Relaxed structures from a DFT study of Cr on Ga's site at the threading mixed (a+c) dislocation in GaN (P63mc)

They can include metastable forms and reference structures, such as a clean host or a free molecule. Learned potentials proposed many of the starting structures, and made any amorphous part.

The defect in the dipole's cell (CrGa335N336, charge -1, net moment 4 μB), relaxed in r2SCAN:
672
Lattice="19.2073 -19.3712 2.4399 18.9034 19.3712 -3.2153 0 0 10.3674" pbc="T T T"
N 16.962 11.992 -1.851
N 21.71 9.215 -1.772
N 23.338 11.995 -1.787
N 15.52 14.836 -1.755
N 20.173 11.984 -1.746
Ga 13.681 10.166 -1.551
N 18.744 14.769 -1.633
N 21.93 14.762 -1.624
Ga 28.04 7.448 -1.508
Ga 26.449 10.162 -1.37
N 20.636 17.536 -1.415
N 17.463 17.572 -1.417
Ga 16.893 10.12 -1.267
Ga 15.344 12.945 -1.295
Ga 24.911 7.424 -1.202
Ga 23.298 10.158 -1.176
Ga 24.938 12.914 -1.18
Ga 26.618 4.715 -1.132
Ga 18.546 7.351 -1.138
Ga 21.756 7.388 -1.085
Ga 20.113 10.133 -1.141
Ga 18.574 12.899 -1.112
Ga 21.775 12.906 -1.08
Ga 17.16 15.696 -0.968
Ga 20.334 4.613 -0.915
Ga 23.509 4.646 -0.943
Ga 20.365 15.671 -0.921
Ga 28.589 2.085 -0.808
Ga 25.459 1.909 -0.708
Ga 19.085 18.451 -0.696
Ga 35.348 0.995 -0.614
Ga 32.201 1.279 -0.619
Ga 19.141 1.823 -0.629
Ga 22.302 1.863 -0.641
Ga 30.328 -0.518 -0.517
Ga 27.37 -0.817 -0.367
N 32.566 4.79 -0.368
Ga 24.225 -0.894 -0.343
N 7.079 4.636 -0.279
Ga 12.85 0.537 -0.126
Ga 34.169 3.793 -0.111
N 10.355 4.571 -0.111
N 8.858 7.387 -0.065
Ga 9.883 0.839 0.033
Ga 6.734 0.911 0.044
N 31.458 -4.415 0.134
Ga 3.57 0.919 0.059
N 10.52 10.19 0.09
Ga 29.541 -3.582 0.163
N 12.119 7.316 0.221
Ga 16.792 -3.799 0.315
Ga 5.444 3.694 0.267
Ga 8.655 3.663 0.333
N 29.555 4.797 0.268
N 13.724 4.403 0.411
N 27.979 7.47 0.432
N 13.724 10.171 0.425
Ga 7.209 6.466 0.453
Ga 11.928 3.575 0.56
Ga 10.428 6.412 0.64
N 15.329 7.281 0.595
N 26.405 10.183 0.574
Ga 31.308 -6.296 0.709
N 12.203 -4.772 0.726
Ga 31.19 4.071 0.72
N 24.89 7.419 0.744
N 16.917 10.124 0.7
N 15.374 12.967 0.677
Ga 15.397 -6.586 0.833
N 26.593 4.69 0.81
N 18.564 7.332 0.826
N 20.114 10.136 0.816
N 23.277 10.167 0.775
N 18.573 12.917 0.849
N 24.894 12.945 0.769
N 10.642 -7.436 0.885
N 17.126 4.504 0.927
Ga 29.606 6.601 0.885
N 21.758 7.376 0.87
Ga 12.08 9.205 0.866
N 21.75 12.928 0.874
N 33.496 -1.653 1.029
N 20.36 4.582 1.045
N 23.521 4.623 1.008
Ga 13.673 6.29 1.021
N 17.137 15.727 0.994
N 20.329 15.705 1.035
Ga 13.843 -9.269 1.074
N 28.642 2.006 1.144
Ga 28.017 9.272 1.061
Ga 13.688 12.052 1.085
N 7.55 -7.387 1.238
Ga 13.845 -4.061 1.185
Ga 33.105 -3.561 1.223
Ga 15.273 9.177 1.195
Ga 12.275 -6.584 1.335
N 9.226 -4.667 1.269
N 35.358 1.034 1.346
N 32.229 1.351 1.321
N 16.008 1.637 1.35
N 19.166 1.78 1.331
N 22.33 1.833 1.316
N 25.49 1.875 1.251
Ga 26.501 6.531 1.312
Ga 24.877 9.249 1.342
N 19.044 18.494 1.258
N 30.303 -0.537 1.413
Ga 28.195 3.833 1.402
Ga 16.95 6.401 1.405
Ga 18.505 9.202 1.41
Ga 16.927 11.986 1.368
Ga 23.338 11.992 1.446
Ga 15.435 14.808 1.428
Ga 10.691 -9.24 1.501
N 6.162 -4.608 1.501
Ga 20.187 6.451 1.549
Ga 23.369 6.479 1.517
Ga 21.713 9.226 1.458
Ga 20.154 11.978 1.48
N 11.202 -1.987 1.564
N 24.24 -0.926 1.612
N 27.371 -0.854 1.581
Ga 15.597 3.512 1.582
Ga 18.703 14.746 1.583
Ga 21.904 14.746 1.605
N 8.059 -1.852 1.687
N 14.763 -1.368 1.703
N 17.902 -1.058 1.718
N 21.079 -0.966 1.652
Ga 18.807 3.652 1.741
Ga 25.136 3.731 1.673
Ga 9.163 -6.505 1.782
N 4.899 -1.833 1.768
Ga 35.142 -0.857 1.766
N 12.832 0.566 1.803
Ga 21.996 3.697 1.763
N 34.142 3.873 1.823
Ga 17.426 17.535 1.805
Ga 20.602 17.513 1.81
Ga 10.83 -3.824 1.851
N 23.026 -3.714 1.926
N 26.229 -3.678 1.945
Ga 32.12 -0.588 1.883
N 19.87 -3.75 2.013
N 3.595 0.941 2.015
N 6.758 0.937 1.999
N 9.897 0.879 1.985
Ga 23.969 0.947 2.03
Ga 27.151 1.026 1.967
Ga 30.344 1.439 2.008
N 23.071 -14.726 2.127
Ga 7.767 -3.71 2.138
N 29.5 -3.572 2.107
Ga 17.668 0.83 2.099
Ga 20.806 0.909 2.069
Ga 33.843 2.017 2.131
N 19.904 -14.716 2.197
N 24.826 -11.973 2.25
N 21.62 -6.489 2.18
N 24.813 -6.464 2.152
Ga 14.654 0.577 2.248
N 5.467 3.716 2.224
N 21.63 -11.979 2.27
N 23.267 -9.227 2.254
N 26.483 -9.205 2.309
N 28.055 -6.415 2.291
N 16.769 -3.883 2.252
Ga 4.633 -3.693 2.262
Ga 25.883 -1.797 2.347
Ga 29.049 -1.686 2.305
N 8.684 3.695 2.296
N 16.786 -14.648 2.391
N 18.475 -11.965 2.435
N 20.092 -9.246 2.357
N 18.472 -6.538 2.369
Ga 19.556 -1.884 2.431
Ga 22.718 -1.842 2.367
Ga 12.879 -1.401 2.406
Ga 9.706 -1.005 2.388
N 7.227 6.481 2.412
Ga 19.612 -18.447 2.537
Ga 16.392 -2.035 2.53
Ga 3.348 -0.925 2.499
Ga 6.521 -0.932 2.457
N 11.958 3.593 2.517
N 31.069 3.775 2.536
N 16.936 -9.254 2.62
Ga 24.666 -4.586 2.641
N 10.462 6.426 2.607
Ga 21.477 -15.683 2.73
N 31.346 -6.332 2.687
Ga 21.49 -4.623 2.678
Ga 27.921 -4.506 2.736
Ga 11.563 1.699 2.715
Ga 2.044 1.846 2.742
Ga 5.212 1.848 2.717
Ga 8.385 1.816 2.728
Ga 18.341 -15.668 2.846
N 15.334 -11.931 2.758
Ga 23.238 -7.371 2.832
N 15.338 -6.559 2.772
N 29.543 6.543 2.823
N 12.115 9.194 2.838
Ga 20.063 -12.916 2.945
Ga 23.223 -12.908 2.853
Ga 21.697 -10.153 2.935
Ga 24.874 -10.127 2.905
Ga 20.088 -7.409 2.946
Ga 26.444 -7.329 2.881
Ga 18.388 -4.683 2.853
Ga 7.097 4.611 2.943
Ga 32.673 4.692 2.878
Ga 28.082 -10.117 3.029
N 13.785 -9.238 3.014
N 13.725 -3.78 3.003
N 13.735 6.296 2.999
N 27.968 9.245 3.002
Ga 18.552 -10.16 3.119
Ga 29.68 -7.283 3.125
Ga 10.359 4.531 3.102
N 13.712 12.073 3.056
Ga 16.938 -12.881 3.183
N 12.201 -11.892 3.204
Ga 16.968 -7.438 3.235
N 33.115 -3.539 3.209
Ga 8.846 7.375 3.151
N 15.306 9.174 3.166
N 12.212 -6.527 3.275
Ga 15.317 -4.72 3.328
Ga 31.367 -4.469 3.347
N 28.096 3.745 3.339
N 26.445 6.489 3.256
N 24.849 9.233 3.289
Ga 10.478 10.19 3.305
N 16.951 12.003 3.336
N 10.634 -9.206 3.442
N 16.977 6.38 3.372
Ga 12.078 7.303 3.431
N 18.521 9.198 3.372
N 21.708 9.216 3.412
N 20.17 11.986 3.438
N 23.337 11.995 3.397
N 15.492 14.863 3.416
Ga 15.412 -10.141 3.451
N 15.539 3.519 3.522
Ga 29.699 4.745 3.513
N 20.177 6.428 3.506
N 23.335 6.449 3.468
N 18.741 14.77 3.545
Ga 13.829 -12.8 3.602
N 25.066 3.681 3.62
Ga 13.763 4.422 3.647
Ga 13.672 10.177 3.64
N 21.928 14.762 3.559
Ga 13.838 -7.444 3.672
N 9.103 -6.464 3.725
N 35.103 -0.819 3.718
N 18.765 3.621 3.699
N 21.943 3.655 3.717
Ga 28.04 7.448 3.676
N 10.735 -3.741 3.786
N 32.085 -0.573 3.82
Ga 15.294 7.297 3.806
Ga 26.449 10.162 3.814
N 20.635 17.537 3.767
N 17.461 17.58 3.766
Ga 12.263 -10.107 3.872
N 27.078 0.976 3.925
N 30.282 1.346 3.947
Ga 16.888 10.126 3.918
Ga 15.326 12.961 3.892
Ga 12.35 -4.728 3.972
N 17.618 0.788 4.049
N 20.748 0.86 4.023
N 23.9 0.895 3.986
Ga 18.544 7.354 4.046
Ga 24.911 7.424 3.982
Ga 20.111 10.135 4.042
Ga 23.297 10.158 4.008
Ga 24.937 12.914 4.004
Ga 10.707 -7.417 4.13
N 7.701 -3.661 4.084
N 33.837 2.094 4.08
Ga 17.082 4.557 4.139
Ga 26.618 4.715 4.051
Ga 21.755 7.389 4.099
Ga 18.571 12.901 4.074
Ga 21.773 12.907 4.104
N 4.582 -3.653 4.214
Ga 33.449 -1.759 4.232
N 14.616 0.548 4.181
Ga 23.509 4.646 4.24
Ga 17.178 15.705 4.22
N 22.656 -1.893 4.321
N 25.819 -1.851 4.301
N 28.959 -1.759 4.257
N 12.824 -1.328 4.342
N 9.647 -0.954 4.347
Ga 20.333 4.614 4.268
Ga 20.368 15.673 4.262
N 19.499 -1.939 4.386
N 6.464 -0.886 4.412
Ga 28.588 2.082 4.375
N 19.632 -18.42 4.493
Ga 7.575 -7.388 4.479
Ga 9.254 -4.692 4.513
N 16.387 -2.114 4.48
N 3.299 -0.883 4.453
Ga 22.299 1.864 4.542
Ga 25.455 1.91 4.475
Ga 19.089 18.455 4.489
N 21.43 -4.666 4.629
N 24.615 -4.626 4.599
Ga 35.328 0.972 4.561
Ga 32.195 1.257 4.563
Ga 15.986 1.714 4.571
Ga 19.139 1.824 4.555
N 21.493 -15.662 4.684
Ga 6.153 -4.624 4.736
N 27.858 -4.567 4.694
Ga 30.308 -0.53 4.673
N 11.5 1.78 4.673
N 1.997 1.887 4.695
N 5.168 1.888 4.672
N 8.345 1.862 4.684
N 18.343 -15.639 4.795
N 23.229 -12.895 4.807
N 23.208 -7.392 4.786
N 26.43 -7.355 4.843
N 18.307 -4.741 4.798
Ga 11.149 -2.073 4.798
Ga 24.216 -0.893 4.841
Ga 27.352 -0.815 4.812
N 32.567 4.787 4.815
N 20.054 -12.901 4.894
N 21.678 -10.153 4.886
N 24.873 -10.129 4.862
N 20.039 -7.431 4.893
Ga 8.027 -1.885 4.914
Ga 14.734 -1.284 4.94
Ga 17.882 -0.996 4.94
Ga 21.056 -0.927 4.878
N 7.077 4.634 4.905
N 28.098 -10.127 4.994
Ga 4.867 -1.855 4.995
N 16.909 -12.858 5.125
N 18.515 -10.161 5.064
N 29.691 -7.317 5.093
Ga 12.85 0.537 5.057
Ga 34.166 3.783 5.071
N 10.354 4.57 5.073
N 8.854 7.382 5.118
N 16.898 -7.469 5.177
N 31.177 -4.445 5.239
Ga 19.857 -3.711 5.245
Ga 23 -3.681 5.155
Ga 26.192 -3.643 5.171
Ga 9.882 0.839 5.217
Ga 3.567 0.918 5.243
Ga 6.732 0.91 5.228
Ga 18.092 -17.505 5.254
N 15.198 -4.812 5.266
Ga 29.419 -3.565 5.348
N 10.507 10.177 5.276
Ga 19.952 -14.756 5.432
Ga 23.104 -14.754 5.356
N 15.357 -10.156 5.392
Ga 21.62 -6.463 5.412
Ga 24.794 -6.435 5.378
N 12.119 7.315 5.405
N 13.765 -12.835 5.541
Ga 21.659 -11.992 5.503
Ga 24.836 -11.98 5.476
Ga 23.273 -9.217 5.484
Ga 26.469 -9.196 5.531
Ga 28.012 -6.384 5.51
Ga 16.79 -3.799 5.499
Ga 5.442 3.693 5.45
Ga 8.654 3.662 5.517
N 29.556 4.798 5.451
Ga 16.857 -14.706 5.632
Ga 20.118 -9.239 5.594
N 13.764 -7.478 5.612
Ga 18.494 -6.509 5.61
N 13.724 4.402 5.594
Ga 7.206 6.464 5.637
N 27.98 7.47 5.616
N 13.724 10.173 5.609
Ga 18.526 -11.986 5.674
Ga 11.928 3.575 5.744
N 12.201 -10.134 5.812
Ga 10.427 6.412 5.823
N 15.329 7.282 5.778
N 26.405 10.183 5.758
Ga 16.984 -9.265 5.862
Ga 31.239 -6.284 5.927
N 12.202 -4.772 5.91
Ga 31.191 4.07 5.903
N 24.889 7.419 5.927
N 16.915 10.128 5.883
N 15.371 12.988 5.858
Ga 15.401 -11.969 5.999
Ga 15.396 -6.586 6.017
N 26.591 4.692 5.993
N 18.563 7.333 6.009
Ga 12.079 9.208 6.046
N 20.114 10.135 5.999
N 23.277 10.167 5.958
N 18.575 12.919 6.033
N 24.895 12.945 5.952
N 10.641 -7.436 6.069
N 17.126 4.504 6.11
Ga 29.606 6.601 6.068
N 21.757 7.376 6.053
N 21.752 12.928 6.058
N 33.498 -1.625 6.2
N 20.359 4.582 6.228
N 23.519 4.625 6.192
Ga 13.673 6.291 6.204
Ga 28.017 9.272 6.245
Ga 13.662 12.077 6.248
N 17.18 15.737 6.177
N 20.344 15.706 6.218
Ga 13.842 -9.269 6.257
N 28.638 2.013 6.326
Ga 12.271 -11.932 6.447
N 7.549 -7.387 6.422
Ga 13.844 -4.061 6.37
N 25.485 1.88 6.433
Ga 15.27 9.18 6.376
N 19.061 18.5 6.443
Ga 12.275 -6.584 6.519
N 9.225 -4.667 6.453
N 35.358 1.049 6.52
N 32.227 1.359 6.501
N 16.008 1.637 6.534
N 19.165 1.78 6.514
N 22.327 1.834 6.5
Ga 26.5 6.533 6.495
Ga 24.877 9.249 6.526
Ga 16.921 11.991 6.548
Ga 33.248 -3.473 6.624
N 30.293 -0.522 6.6
Ga 28.194 3.838 6.584
Ga 16.949 6.402 6.589
Ga 18.504 9.204 6.593
Ga 21.713 9.226 6.642
Ga 23.339 11.991 6.63
Ga 10.69 -9.24 6.684
N 6.162 -4.608 6.684
N 11.201 -1.987 6.748
Ga 20.186 6.452 6.732
Ga 23.368 6.48 6.701
Ga 20.154 11.977 6.663
Ga 15.49 14.818 6.654
N 21.076 -0.966 6.835
N 24.233 -0.924 6.796
N 27.353 -0.835 6.759
Ga 15.597 3.512 6.765
Ga 18.724 14.747 6.772
Ga 21.912 14.745 6.789
N 8.059 -1.852 6.871
N 14.762 -1.368 6.886
N 17.9 -1.058 6.902
Ga 18.807 3.653 6.924
Ga 21.995 3.698 6.946
Ga 25.134 3.734 6.857
Ga 9.162 -6.505 6.965
Ga 10.83 -3.824 7.034
N 4.899 -1.833 6.951
Ga 35.155 -0.831 6.952
N 12.831 0.566 6.987
N 34.142 3.876 7.006
Ga 17.446 17.543 6.99
Ga 20.611 17.514 6.996
N 23.016 -3.714 7.111
N 26.204 -3.675 7.131
Ga 32.109 -0.575 7.072
Ga 27.145 1.037 7.15
N 18.044 -17.456 7.207
N 19.866 -3.751 7.196
N 29.398 -3.514 7.249
N 3.595 0.942 7.198
N 6.757 0.938 7.182
N 9.896 0.879 7.168
Ga 23.966 0.949 7.214
Ga 30.341 1.45 7.191
N 23.068 -14.727 7.311
N 24.806 -6.465 7.336
Ga 7.767 -3.71 7.321
Ga 17.668 0.83 7.283
Ga 20.804 0.909 7.253
Ga 33.842 2.022 7.317
N 19.899 -14.721 7.381
N 24.824 -11.974 7.434
N 23.264 -9.229 7.438
N 21.617 -6.49 7.364
N 16.767 -3.883 7.436
Ga 4.633 -3.692 7.446
Ga 14.654 0.577 7.431
N 5.468 3.717 7.408
N 21.628 -11.982 7.454
N 20.09 -9.248 7.541
N 26.48 -9.206 7.493
N 28.045 -6.407 7.476
Ga 25.878 -1.795 7.529
Ga 29.024 -1.666 7.486
N 8.684 3.696 7.479
N 16.782 -14.654 7.575
N 18.473 -11.967 7.619
N 18.47 -6.538 7.553
Ga 19.554 -1.884 7.615
Ga 22.714 -1.842 7.551
Ga 12.878 -1.401 7.589
Ga 9.706 -1.005 7.571
Ga 6.521 -0.932 7.64
N 7.229 6.483 7.597
Ga 19.604 -18.452 7.72
Ga 16.391 -2.036 7.714
Ga 3.349 -0.924 7.683
N 11.958 3.593 7.7
N 31.069 3.778 7.72
N 16.935 -9.255 7.804
Ga 24.657 -4.586 7.826
N 10.462 6.427 7.79
Ga 21.474 -15.685 7.914
N 15.334 -11.933 7.941
N 31.308 -6.35 7.889
Ga 21.486 -4.624 7.862
Ga 27.917 -4.493 7.924
Ga 11.562 1.699 7.899
Ga 2.045 1.848 7.925
Ga 5.212 1.849 7.9
Ga 8.385 1.816 7.911
Ga 18.334 -15.677 8.028
Ga 23.221 -12.909 8.037
Ga 23.235 -7.373 8.016
N 15.338 -6.559 7.956
Ga 18.386 -4.684 8.038
N 29.543 6.544 8.007
N 12.119 9.191 8.021
Ga 20.061 -12.919 8.128
Ga 21.695 -10.154 8.119
Ga 24.872 -10.127 8.088
Ga 20.087 -7.41 8.13
Ga 26.442 -7.327 8.062
Ga 7.098 4.612 8.127
Ga 32.673 4.694 8.062
Ga 28.078 -10.123 8.214
N 13.785 -9.239 8.197
N 13.725 -3.781 8.188
N 13.736 6.294 8.183
N 27.968 9.245 8.186
N 13.742 12.047 8.23
Ga 18.551 -10.162 8.303
Ga 29.681 -7.285 8.308
Ga 10.359 4.532 8.285
Ga 8.849 7.379 8.335
N 15.312 9.165 8.35
Ga 16.937 -12.885 8.367
N 12.202 -11.893 8.387
Ga 16.967 -7.439 8.418
N 26.445 6.49 8.439
N 12.212 -6.528 8.459
Ga 15.316 -4.721 8.512
Cr 31.332 -4.308 8.484
N 33.258 -3.412 8.538
N 28.096 3.748 8.522
N 24.85 9.233 8.473
Ga 10.49 10.196 8.487
Ga 15.412 -10.142 8.634
N 10.634 -9.206 8.625
N 16.979 6.377 8.555
Ga 12.079 7.301 8.614
N 18.526 9.194 8.555
N 15.54 3.518 8.706
Ga 29.699 4.746 8.697
N 20.178 6.426 8.69
N 23.335 6.448 8.652
Ga 13.829 -12.803 8.785
N 25.067 3.681 8.804
Ga 13.763 4.421 8.83
Ga 13.838 -7.445 8.855
N 9.104 -6.464 8.909
N 35.152 -0.769 8.901
N 18.767 3.62 8.883
N 21.945 3.655 8.901
N 10.735 -3.741 8.97
N 32.11 -0.542 9.004
Ga 15.296 7.293 8.989
Ga 12.264 -10.108 9.056
N 27.082 0.977 9.111
N 30.287 1.36 9.132
Ga 12.35 -4.729 9.156
N 17.619 0.788 9.233
N 20.75 0.86 9.207
N 23.903 0.895 9.17
Ga 10.707 -7.418 9.313
N 7.703 -3.661 9.267
N 33.847 2.107 9.267
Ga 17.084 4.556 9.323
N 4.587 -3.653 9.397
Ga 33.512 -1.682 9.442
N 14.617 0.548 9.365
N 22.664 -1.893 9.506
N 25.835 -1.849 9.486
N 28.985 -1.75 9.451
N 12.825 -1.329 9.525
N 9.648 -0.954 9.531
N 19.503 -1.939 9.57
N 3.306 -0.882 9.637
N 6.467 -0.886 9.596
N 19.632 -18.416 9.676
Ga 7.575 -7.388 9.662
Ga 9.255 -4.693 9.696
N 16.389 -2.114 9.664
N 21.438 -4.664 9.814
N 24.638 -4.622 9.787
Ga 15.986 1.714 9.755
N 21.494 -15.66 9.867
Ga 6.156 -4.625 9.92
N 27.926 -4.554 9.904
N 11.501 1.78 9.857
N 2.003 1.89 9.879
N 5.171 1.889 9.855
N 8.347 1.863 9.868
N 18.344 -15.635 9.977
N 23.23 -12.893 9.991
N 24.876 -10.126 10.046
N 23.215 -7.389 9.971
N 26.444 -7.348 10.027
N 18.31 -4.74 9.982
Ga 11.15 -2.074 9.981
N 20.055 -12.9 10.077
N 21.68 -10.151 10.07
N 20.042 -7.429 10.077
Ga 8.028 -1.885 10.097
Ga 14.736 -1.284 10.124
Ga 17.884 -0.996 10.124
Ga 21.06 -0.928 10.062
N 18.516 -10.16 10.248
N 28.105 -10.12 10.181
Ga 4.872 -1.855 10.179
N 16.91 -12.857 10.308
N 29.721 -7.299 10.289
Ga 23.012 -3.68 10.338
Ga 18.094 -17.498 10.437
N 16.899 -7.468 10.361
N 15.2 -4.811 10.45
Ga 19.861 -3.711 10.429
Ga 26.224 -3.639 10.353
Ga 23.105 -14.752 10.54
Ga 19.953 -14.754 10.615
N 15.357 -10.155 10.575
Ga 21.624 -6.462 10.595
Ga 24.803 -6.433 10.562
N 13.765 -12.833 10.724
Ga 21.66 -11.99 10.687
Ga 24.837 -11.978 10.659
Ga 23.275 -9.215 10.667
Ga 26.474 -9.192 10.715
Ga 28.032 -6.383 10.694
Ga 16.857 -14.704 10.815
Ga 20.12 -9.238 10.778
N 13.764 -7.478 10.796
Ga 18.495 -6.509 10.794
Ga 18.526 -11.985 10.858
N 12.202 -10.133 10.995
Ga 16.985 -9.265 11.046
Ga 15.402 -11.968 11.182
Ga 12.271 -11.932 11.63
N 18.059 -17.441 12.391
